Relaxed surfaces of Mg3Ta6O11 (P-3m1)

Miller indices refer to the conventional cell with roughly a = 6.0 Å, c = 7.5 Å. A slab's termination, or an adsorbate's site, needn't be the most stable one. Unless it was free, the lattice is the bulk crystal's, which may come from another functional.

A (0001) slab (12 Mg, 44 O and 24 Ta atoms), relaxed in r2SCAN:
80
Lattice="6.0435 0 0 0 10.4676 0 0 0 29.8319" pbc="T T F"
Mg 0 10.431 7.473
Mg 0 3.456 8.347
Mg 3.022 8.748 8.306
O 0 1.568 8.683
O 1.383 9.664 8.707
O 4.66 9.664 8.707
O 1.559 4.378 8.82
O 4.484 4.378 8.82
O 3.022 6.947 8.838
O 3.022 1.715 9.043
O 0 7 9.034
Ta 3.022 3.629 9.991
Ta 1.631 6.031 9.995
Ta 4.412 6.031 9.995
Ta 1.408 0.81 10.075
Ta 4.636 0.81 10.075
Ta 0 8.826 10.082
O 1.497 2.608 11.196
O 4.547 2.608 11.196
O 0 5.222 11.198
O 1.515 7.865 11.206
O 4.528 7.865 11.206
O 3.022 10.449 11.194
Ta 0 1.609 12.327
Ta 1.634 4.436 12.301
Ta 4.409 4.436 12.301
Ta 3.022 6.831 12.308
Ta 1.389 9.66 12.334
Ta 4.654 9.66 12.334
O 0 3.492 13.479
O 3.022 8.72 13.493
O 1.417 0.818 13.642
O 4.626 0.818 13.642
O 3.022 3.591 13.616
O 1.603 6.052 13.617
O 4.44 6.052 13.617
O 0 8.835 13.644
Mg 3.022 1.749 14.368
Mg 0 6.972 14.352
Mg 0 0.006 14.934
Mg 3.022 5.228 14.898
Mg 0 3.485 15.464
Mg 3.022 8.729 15.48
O 0 1.643 16.216
O 1.605 4.416 16.19
O 4.439 4.416 16.19
O 3.022 6.866 16.188
O 1.418 9.65 16.215
O 4.625 9.65 16.215
O 0 6.981 16.339
O 3.022 1.742 16.353
Ta 1.387 0.798 17.53
Ta 4.656 0.798 17.53
Ta 3.022 3.625 17.505
Ta 1.633 6.041 17.498
Ta 4.411 6.041 17.498
Ta 0 8.871 17.524
O 3.022 0.012 18.633
O 1.525 2.626 18.636
O 4.519 2.626 18.636
O 0 5.252 18.638
O 1.506 7.836 18.626
O 4.537 7.836 18.626
Ta 3.022 6.875 19.75
Ta 0 1.605 19.841
Ta 1.614 4.423 19.757
Ta 4.429 4.423 19.757
Ta 1.39 9.67 19.837
Ta 4.653 9.67 19.837
O 0 3.519 20.789
O 3.022 8.701 20.798
O 1.462 0.856 21.012
O 4.581 0.856 21.012
O 0 8.754 20.994
O 3.022 3.666 21.148
O 1.639 6.037 21.125
O 4.405 6.037 21.125
Mg 3.022 1.778 21.485
Mg 0 6.954 21.526
Mg 3.022 5.271 22.358

A (0001) slab (6 Mg, 22 O and 12 Ta atoms), relaxed in r2SCAN with the first 17 atoms held:
40
Lattice="6.0435 0 0 -3.0217 5.2338 0 0 0 29.2761" pbc="T T F"
Ta 0 1.604 12.317
Ta -1.633 4.432 12.317
Ta 1.633 4.432 12.317
O 0 3.489 13.491
O 1.417 0.818 13.628
O 4.626 0.818 13.628
O 3.022 3.597 13.628
Mg 3.022 1.745 14.36
Mg 0 0 14.916
Mg 0 3.489 15.472
O 0 1.636 16.204
O -1.605 4.416 16.204
O 1.605 4.416 16.204
O 3.022 1.745 16.341
Ta 1.389 0.802 17.515
Ta 4.655 0.802 17.515
Ta 3.022 3.63 17.515
Mg 0 0 7.443
Mg 0 3.489 8.236
O 0 1.612 8.684
O -1.625 4.428 8.684
O 1.625 4.428 8.684
O 3.022 1.745 9.039
Ta 1.402 0.81 10.054
Ta 4.641 0.81 10.054
Ta 3.022 3.615 10.054
O -1.502 2.622 11.184
O 1.502 2.622 11.184
O 0 5.224 11.184
O 3.022 0.012 18.619
O 1.521 2.611 18.619
O 4.522 2.611 18.619
Ta 0 1.613 19.823
Ta -1.624 4.427 19.823
Ta 1.624 4.427 19.823
O 0 3.489 20.795
O 1.452 0.838 20.998
O 4.592 0.838 20.998
O 3.022 3.557 20.998
Mg 3.022 1.745 21.466

A (01-11) slab (9 Mg, 33 O and 18 Ta atoms), relaxed in r2SCAN with the first 20 atoms held:
60
Lattice="6.0435 0 0 -3.0217 9.1177 0 0 0 26.8273" pbc="T T F"
Mg 3.022 7.609 11.736
Ta 3.022 2.996 12.666
O 1.605 1.472 12.776
O 4.439 1.472 12.776
O 1.511 4.506 12.845
O 4.533 4.506 12.845
Mg 0 9.065 12.845
O -1.417 7.541 12.915
O 1.417 7.541 12.915
Ta 0 6.017 13.024
Mg 0 1.404 13.955
O 3.022 3.117 14.884
O 0 8.95 14.925
Ta -1.389 4.62 14.982
Ta 1.389 4.62 14.982
O 3.022 6.009 14.988
Ta -1.389 7.398 14.994
Ta 1.389 7.398 14.994
O 0 3.067 15.051
O 3.022 8.9 15.092
Mg 0 3.289 8.446
O 1.323 1.628 8.481
O 4.72 1.628 8.481
O 1.616 4.521 8.536
O 4.427 4.521 8.536
O -1.7 7.781 8.473
O 1.7 7.781 8.473
Mg 3.022 6.136 8.568
Ta 0 0.019 8.676
Ta 3.022 2.993 8.752
Mg 0 7.536 9.561
O 0 3.05 10.542
O 0 0.12 10.583
O 3.022 6.022 10.574
Ta 1.679 1.664 10.696
Ta 4.365 1.664 10.696
Ta 1.669 4.41 10.713
Ta 4.375 4.41 10.713
O 3.022 0.027 10.777
O 0 5.894 10.765
Mg 3.022 1.516 16.027
Ta 0 5.978 16.939
Mg 0 2.964 17.055
O -1.421 4.458 17.118
O 1.421 4.458 17.118
O -1.502 7.509 17.133
O 1.502 7.509 17.133
O 1.413 1.484 17.246
O 4.631 1.484 17.246
Ta 3.022 9.039 17.325
Mg 3.022 4.377 18.375
O 0 6.306 19.096
O 3.022 2.541 19.204
Ta -1.608 7.617 19.155
Ta 1.608 7.617 19.155
Ta 1.434 1.184 19.275
Ta 4.61 1.184 19.275
O 3.022 6.252 19.512
O 0 8.95 19.742
O 0 2.218 20.046

A (10-10) slab (6 Mg, 22 O and 12 Ta atoms), relaxed in r2SCAN:
40
Lattice="6.0435 0 0 0 7.466 0 0 0 25.3676" pbc="T T F"
O 1.622 0.018 7.542
Ta 2.919 1.086 8.477
O 3.06 4.975 8.538
O 6.012 5.161 8.468
Mg 6.025 3.288 8.622
Ta 1.652 6.284 9.141
O 4.431 2.421 9.225
O 1.594 2.425 9.25
Ta 4.46 6.196 9.338
Mg 3.004 3.704 10.084
O 0.01 7.428 10.096
Ta 4.426 1.095 10.836
Ta 1.634 1.088 10.862
O 1.601 4.984 10.909
O 4.416 4.994 10.968
O 3.034 2.409 11.682
Ta 2.981 6.325 11.68
O 0.006 2.291 11.777
Mg 0.025 4.287 11.871
O 4.512 0.005 12.69
O 1.49 7.461 12.678
Mg 3.047 3.179 13.497
O 3.027 5.175 13.59
Ta 6.003 1.141 13.688
O 0.012 5.057 13.686
O 1.394 2.472 14.399
O 4.622 2.482 14.459
Ta 1.405 6.371 14.531
Ta 4.656 6.377 14.505
O 3.032 0.038 15.272
Mg 6.026 3.762 15.283
Ta 1.438 1.27 16.029
O 1.409 5.044 16.143
O 4.616 5.041 16.117
Ta 4.674 1.182 16.227
Mg 3.004 4.178 16.746
O 0.039 2.491 16.83
O 2.991 2.305 16.9
Ta 5.941 6.38 16.891
O 4.644 7.448 17.825

A (02-21) slab (15 Mg, 55 O and 30 Ta atoms), relaxed in r2SCAN with the first 43 atoms held:
100
Lattice="6.0435 0 0 -3.0217 15.8226 0 0 0 28.3587" pbc="T T F"
O 3.022 7.753 11.734
O -1.417 15.517 11.728
O 1.417 15.517 11.728
O 0 7.66 11.881
Ta 3.022 1.191 12.036
Ta -1.389 9.173 12.235
Ta 1.389 9.173 12.235
Mg 3.022 5.884 12.389
O 1.511 2.597 12.617
O 4.533 2.597 12.617
O 3.022 10.508 12.617
Mg 3.022 15.133 12.845
Ta -1.389 11.844 12.999
Ta 1.389 11.844 12.999
Ta 0 4.002 13.198
O 0 13.357 13.353
O 1.417 5.499 13.506
O 4.626 5.499 13.506
O 3.022 13.263 13.5
Mg 0 6.985 13.852
O 3.022 0.707 14.204
O -1.417 8.472 14.198
O 1.417 8.472 14.198
O 0 0.614 14.351
Ta 0 9.968 14.505
Ta 1.389 2.127 14.705
Ta 4.655 2.127 14.705
Mg 0 14.661 14.859
O 3.022 3.462 15.087
O -1.511 11.374 15.087
O 1.511 11.374 15.087
Mg 3.022 8.087 15.314
Ta 1.389 4.798 15.468
Ta 4.655 4.798 15.468
Ta 3.022 12.779 15.668
O 0 6.311 15.822
O 3.022 6.218 15.969
O -1.605 14.276 15.975
O 1.605 14.276 15.975
Mg 3.022 15.762 16.321
O 1.417 1.426 16.667
O 4.626 1.426 16.667
O 0 9.484 16.673
Mg 0 2.638 7.985
Ta 3.022 2.387 8.258
O 1.627 3.917 8.595
O 4.416 3.917 8.595
Mg 3.022 5.392 8.999
O 1.713 6.95 9.325
O 4.331 6.95 9.325
O 3.022 14.932 9.419
O 0 14.788 9.462
Ta 1.644 0.409 9.697
Ta 4.399 0.409 9.697
Ta 3.022 8.227 9.874
O 0 1.837 10.163
Mg 0 6.395 10.237
O -1.56 9.646 10.163
O 1.56 9.646 10.163
Mg 3.022 13.23 10.212
Ta 1.651 3.104 10.537
Ta 4.392 3.104 10.537
Ta 0 10.967 10.695
O 3.022 4.647 10.9
O 0 4.531 11.035
O -1.394 12.501 11.003
O 1.394 12.501 11.003
Mg 0 14.057 11.349
O 3.022 9.403 16.788
Ta 0 2.896 16.951
Ta -1.632 10.936 17.188
Ta 1.632 10.936 17.188
Mg 0 7.622 17.313
O 1.509 4.323 17.551
O 4.535 4.323 17.551
O 0 12.22 17.571
Mg 3.022 1.027 17.895
Ta -1.556 13.623 18.099
Ta 1.556 13.623 18.099
Ta 3.022 5.74 18.156
O 3.022 14.966 18.185
O 0 14.982 18.306
O 1.6 7.258 18.504
O 4.444 7.258 18.504
Mg 3.022 8.756 18.677
O 0 2.653 19.109
O -1.623 10.117 19.146
O 1.623 10.117 19.146
O 3.022 2.487 19.528
Ta 1.607 3.871 19.531
Ta 4.436 3.871 19.531
Ta 3.022 11.794 19.51
O -1.539 12.962 19.937
O 1.539 12.962 19.937
Mg 0 9.546 19.98
Ta 1.592 6.411 20.377
Ta 4.451 6.411 20.377
O 0 4.989 20.468
O 0 7.719 20.672
O 3.022 7.192 21.407
